Relaxed structures: Fm-3m Xe(110) on I41/amd HfSiO4(100)

3 cells of Xe(110) on 2 of HfSiO4(100), with [001] along [001]; the film is strained by +1.0% and −2.6% in the plane and +1.9% along its normal. The learned potential PET-MAD placed the film on the substrate, for up to three pairs of terminations. DFT then relaxed up to 6 Å on each side of the interface, with the rest of the substrate held and the rest of the film rigid, and the same atoms of each slab alone.

The interface (Hf24O96Si24Xe27), relaxed in r2SCAN+rVV10:
171
Lattice="5.9625 0 0 0 13.114 0 0 0 53.76" pbc="T T F"
O 5.711 0 7.357
O 4.722 3.277 7.357
O 5.711 6.557 7.357
O 4.722 9.834 7.357
O 3.362 1.182 8.41
O 1.109 2.094 8.408
Si 5.926 3.277 8.413
O 1.108 4.462 8.407
O 3.361 5.371 8.408
Si 4.507 6.555 8.414
O 3.362 7.739 8.41
O 1.109 8.651 8.408
Si 5.926 9.834 8.413
O 1.108 11.019 8.407
O 3.361 11.928 8.408
Si 4.507 13.112 8.414
Hf 1.419 -0.001 8.59
Hf 3.05 3.277 8.59
Hf 1.419 6.556 8.59
Hf 3.05 9.835 8.59
O 4.947 3.279 9.762
O 5.487 6.555 9.762
O 4.947 9.836 9.762
O 5.487 13.112 9.762
O 2.587 3.279 10.609
O 1.883 6.555 10.61
O 2.587 9.836 10.609
O 1.883 13.112 10.61
Si 2.972 -0.001 11.822
Hf 5.941 0 11.813
O 4.043 1.214 11.825
O 0.427 2.063 11.826
Si 1.5 3.277 11.822
Hf 4.493 3.279 11.813
O 0.428 4.492 11.826
O 4.044 5.342 11.825
Si 2.972 6.556 11.822
Hf 5.941 6.557 11.813
O 4.043 7.771 11.825
O 0.427 8.62 11.826
Si 1.5 9.834 11.822
Hf 4.493 9.836 11.813
O 0.428 11.049 11.826
O 4.044 11.899 11.825
O 1.904 0 13.037
O 2.567 3.279 13.037
O 1.904 6.557 13.037
O 2.567 9.835 13.037
O 5.549 0 13.889
O 4.886 3.279 13.889
O 5.549 6.557 13.889
O 4.886 9.835 13.889
Hf 1.491 0 15.102
Si 4.472 0 15.102
O 3.395 1.213 15.102
O 1.077 2.065 15.102
Si 0 3.279 15.102
Hf 2.981 3.279 15.102
O 1.077 4.492 15.102
O 3.395 5.344 15.102
Hf 1.491 6.557 15.102
Si 4.472 6.557 15.102
O 3.395 7.77 15.102
O 1.077 8.622 15.102
Si 0 9.835 15.102
Hf 2.981 9.835 15.102
O 1.077 11.049 15.102
O 3.395 11.901 15.102
O 5.549 0 16.315
O 4.886 3.279 16.315
O 5.549 6.557 16.315
O 4.886 9.835 16.315
O 1.904 0 17.167
O 2.567 3.279 17.167
O 1.904 6.557 17.167
O 2.567 9.835 17.167
Hf 0 0 18.381
Si 2.981 0 18.381
O 4.058 1.213 18.381
O 0.414 2.065 18.381
Si 1.491 3.279 18.381
Hf 4.472 3.279 18.381
O 0.414 4.492 18.381
O 4.058 5.344 18.381
Hf 0 6.557 18.381
Si 2.981 6.557 18.381
O 4.058 7.77 18.381
O 0.414 8.622 18.381
Si 1.491 9.835 18.381
Hf 4.472 9.835 18.381
O 0.414 11.049 18.381
O 4.058 11.901 18.381
O 1.904 0 19.594
O 2.567 3.279 19.594
O 1.904 6.557 19.594
O 2.567 9.835 19.594
O 5.549 0 20.446
O 4.886 3.279 20.446
O 5.549 6.557 20.446
O 4.886 9.835 20.446
Hf 1.511 0.001 21.666
Si 4.481 -0.001 21.659
O 3.41 1.215 21.66
O 1.063 2.063 21.661
Hf 2.963 3.28 21.666
Si 5.952 3.278 21.664
O 1.062 4.493 21.66
O 3.409 5.342 21.659
Hf 1.509 6.555 21.666
Si 4.483 6.557 21.663
O 3.409 7.772 21.661
O 1.062 8.62 21.66
Hf 2.96 9.834 21.666
Si 5.953 9.835 21.66
O 1.062 11.051 21.66
O 3.409 11.898 21.66
O 5.571 0 22.872
O 4.862 3.28 22.878
O 5.572 6.554 22.878
O 4.862 9.834 22.872
O 1.963 0.007 23.721
O 2.516 3.287 23.719
O 1.954 6.547 23.719
O 2.506 9.828 23.721
Hf 0.057 -0.001 24.892
Hf 4.41 3.279 24.909
Hf 0.059 6.556 24.909
Hf 4.413 9.834 24.891
O 0.386 2.09 25.018
Si 1.523 3.278 25.05
O 4.083 7.744 25.018
O 0.385 11.02 25.042
O 4.084 11.927 25.039
Si 2.942 -0.001 25.063
O 4.093 1.18 25.086
O 0.377 4.46 25.068
O 4.093 5.375 25.071
Si 2.946 6.556 25.051
O 0.377 8.655 25.085
Si 1.528 9.834 25.064
O 2.713 3.275 26.126
O 1.756 6.559 26.126
O 2.733 9.836 26.128
O 1.738 13.112 26.127
Xe 5.304 2.794 28.319
Xe 5.106 7.093 28.318
Xe 5.172 11.507 28.399
Xe 2.234 0.578 30.477
Xe 2.212 4.947 30.474
Xe 2.183 9.297 30.459
Xe 5.2 2.756 32.729
Xe 5.183 7.124 32.736
Xe 5.187 11.493 32.746
Xe 2.21 0.566 34.92
Xe 2.21 4.937 34.92
Xe 2.21 9.308 34.92
Xe 5.192 2.751 37.125
Xe 5.192 7.123 37.125
Xe 5.192 11.494 37.125
Xe 2.21 0.566 39.33
Xe 2.21 4.937 39.33
Xe 2.21 9.308 39.33
Xe 5.187 2.742 41.608
Xe 5.187 7.113 41.608
Xe 5.187 11.485 41.608
Xe 2.196 0.559 43.857
Xe 2.196 4.931 43.857
Xe 2.196 9.302 43.857
Xe 5.172 2.742 46.19
Xe 5.172 7.113 46.19
Xe 5.172 11.485 46.19

The strained slab of Fm-3m Xe(110) alone (Xe27), relaxed in r2SCAN+rVV10:
27
Lattice="5.9625 0 0 0 13.114 0 0 0 32" pbc="T T F"
Xe 5.174 2.745 6.973
Xe 5.174 7.118 6.966
Xe 5.168 11.493 6.955
Xe 2.193 0.56 9.276
Xe 2.193 4.929 9.272
Xe 2.2 9.31 9.268
Xe 5.177 2.749 11.509
Xe 5.187 7.122 11.495
Xe 5.189 11.493 11.508
Xe 2.209 0.565 13.775
Xe 2.209 4.936 13.775
Xe 2.209 9.308 13.775
Xe 5.19 2.751 15.98
Xe 5.19 7.122 15.98
Xe 5.19 11.493 15.98
Xe 2.209 0.565 18.185
Xe 2.209 4.936 18.185
Xe 2.209 9.308 18.185
Xe 5.186 2.741 20.464
Xe 5.186 7.113 20.464
Xe 5.186 11.484 20.464
Xe 2.195 0.559 22.713
Xe 2.195 4.93 22.713
Xe 2.195 9.302 22.713
Xe 5.17 2.741 25.045
Xe 5.17 7.113 25.045
Xe 5.17 11.484 25.045
